Relaxed structures: Pm-3n W(100) on Fm-3m NbN(100)

2 cells of W(100) on 5 of NbN(100), with [01-1] along [01-3]; the film is strained by −2.2% and −2.2% in the plane and +1.4% along its normal. The learned potential PET-MAD placed the film on the substrate, for up to three pairs of terminations. DFT then relaxed up to 6 Å on each side of the interface, with the rest of the substrate held and the rest of the film rigid, and the same atoms of each slab alone.

The strained slab of Pm-3n W(100) alone (W40), relaxed in r2SCAN+rVV10:
40
Lattice="3.1143 6.2286 0 -6.2286 3.1143 0 0 0 25.6" pbc="T T F"
W -1.072 4.159 7.211
W -2.63 8.831 7.211
W -1.446 1.44 7.32
W 0.858 2.207 7.32
W -3.003 6.111 7.32
W -0.7 6.879 7.32
W -3.408 3.381 8.187
W 1.264 4.938 8.187
W 0.099 0.644 9.697
W -0.687 3.002 9.698
W -1.458 5.316 9.697
W -4.186 5.716 9.712
W 0.485 7.273 9.712
W -2.244 7.674 9.698
W -3.408 3.38 10.91
W 1.263 4.938 10.91
W -1.462 1.434 12.216
W 0.875 2.212 12.215
W -1.073 4.159 12.215
W -3.02 6.105 12.216
W -0.683 6.884 12.215
W -2.63 8.831 12.215
W -3.408 3.38 13.47
W 1.264 4.937 13.47
W -4.186 5.717 14.747
W 0.485 7.275 14.747
W 0.098 0.649 14.773
W -0.686 2.998 14.774
W -1.46 5.32 14.773
W -2.243 7.669 14.774
W -3.407 3.382 16.031
W 1.265 4.939 16.031
W -1.452 1.441 17.23
W 0.87 2.212 17.232
W -3.01 6.112 17.23
W -0.687 6.883 17.232
W -1.069 4.163 17.465
W -2.626 8.835 17.465
W -3.402 3.384 18.445
W 1.269 4.941 18.445

The interface (N30Nb30W40), relaxed in r2SCAN+rVV10:
100
Lattice="3.1143 6.2286 0 -6.2286 3.1143 0 0 0 38.4" pbc="T T F"
N -6.221 3.116 6.997
N -3.106 3.116 6.997
N 0.008 3.116 6.997
N -3.106 6.23 6.997
N 0.008 6.23 6.997
Nb -1.551 1.558 7.272
Nb -4.666 4.672 7.272
Nb -1.551 4.672 7.272
Nb 1.563 4.672 7.272
Nb -1.551 7.786 7.272
Nb 0.001 0.001 9.194
Nb -3.113 3.116 9.194
Nb 0.001 3.116 9.194
Nb -3.114 6.23 9.194
Nb 0.001 6.23 9.194
N -1.556 1.559 9.382
N -4.67 4.673 9.382
N -1.556 4.673 9.382
N 1.558 4.673 9.382
N -1.556 7.788 9.382
N 0 0 11.548
Nb -1.557 1.557 11.548
N -3.114 3.114 11.548
N 0 3.114 11.548
Nb -4.671 4.671 11.548
Nb -1.557 4.671 11.548
Nb 1.557 4.671 11.548
N -3.114 6.229 11.548
N 0 6.229 11.548
Nb -1.557 7.786 11.548
N -1.713 1.527 13.637
N -1.504 4.514 13.63
N -1.581 7.988 13.637
Nb 0.027 0.212 13.741
N -4.474 4.719 13.664
N 1.56 4.682 13.727
Nb -0.193 6.26 13.742
Nb 0.008 2.942 13.813
Nb -2.92 6.242 13.792
Nb -3.075 3.123 14.019
Nb -1.533 7.776 15.835
Nb -1.545 1.599 15.854
Nb -4.71 4.645 15.867
Nb 1.566 4.596 15.853
Nb -1.596 4.701 15.862
N 0.036 6.21 15.996
N 3.092 6.205 16.039
N -0.012 3.126 16.095
N -3.131 6.206 16.081
N -3.136 3.125 16.211
N -1.568 1.525 18.019
N 1.54 4.619 17.985
N -1.55 4.7 18.028
N -1.578 7.795 17.97
N -4.688 4.671 18.248
Nb -0.014 6.221 18.331
Nb -0.06 0.048 18.388
Nb -3.021 3.108 18.429
Nb -0.098 3.106 18.42
Nb -3.068 6.165 18.416
W 1.476 4.567 20.045
W -1.503 7.915 20.027
W -4.647 4.675 20.44
W -0.985 2.078 21.273
W -2.029 4.29 21.276
W 0.035 6.305 21.37
W 2.837 5.992 21.689
W -2.825 6.559 21.701
W -3.817 2.476 22.533
W 0.742 3.864 22.567
W 0.416 1.237 23.902
W -1.54 3.176 23.887
W -3.484 5.111 23.926
W -1.134 5.887 23.928
W 1.186 6.696 23.93
W -3.089 7.845 24.037
W -3.847 2.39 25.183
W 0.777 3.954 25.193
W -1.146 2.005 26.462
W -1.924 4.34 26.463
W -4.649 4.729 26.463
W 2.747 5.898 26.463
W 0.023 6.286 26.463
W -2.703 6.676 26.462
W -3.869 2.393 27.766
W 0.802 3.95 27.766
W 0.421 1.228 28.984
W -1.532 3.173 28.963
W -3.487 5.116 28.985
W -1.137 5.899 28.984
W 1.185 6.673 28.985
W -3.09 7.845 28.963
W -3.865 2.391 30.436
W 0.806 3.948 30.436
W -1.914 4.342 31.35
W 2.757 5.899 31.35
W -1.14 2.001 31.354
W -2.697 6.672 31.354
W -4.64 4.733 31.517
W 0.031 6.29 31.517

The strained slab of Pm-3n W(100) alone (W40), relaxed in r2SCAN+rVV10:
40
Lattice="3.1143 6.2286 0 -6.2286 3.1143 0 0 0 25.6" pbc="T T F"
W -3.89 2.327 7.151
W 0.781 3.884 7.152
W -4.669 4.663 8.222
W 0.002 6.221 8.223
W -1.166 1.94 8.335
W -1.944 4.272 8.336
W 2.728 5.829 8.336
W -2.723 6.612 8.336
W -3.89 2.328 9.578
W 0.781 3.885 9.578
W 0.395 1.161 10.81
W -3.504 5.052 10.809
W -1.162 5.832 10.81
W 1.167 6.609 10.809
W -1.555 3.106 10.882
W -3.112 7.778 10.882
W -3.891 2.328 12.156
W 0.781 3.885 12.156
W -1.166 1.939 13.384
W -1.944 4.275 13.385
W -4.668 4.663 13.386
W 2.727 5.832 13.385
W 0.003 6.221 13.386
W -2.723 6.611 13.384
W -3.889 2.327 14.688
W 0.783 3.885 14.688
W 0.401 1.162 15.906
W -1.552 3.108 15.886
W -3.506 5.05 15.907
W -1.156 5.833 15.906
W 1.165 6.607 15.907
W -3.11 7.779 15.886
W -3.885 2.325 17.358
W 0.787 3.882 17.358
W -1.16 1.935 18.276
W -1.934 4.276 18.272
W 2.738 5.834 18.272
W -2.717 6.607 18.276
W -4.66 4.667 18.439
W 0.012 6.224 18.439
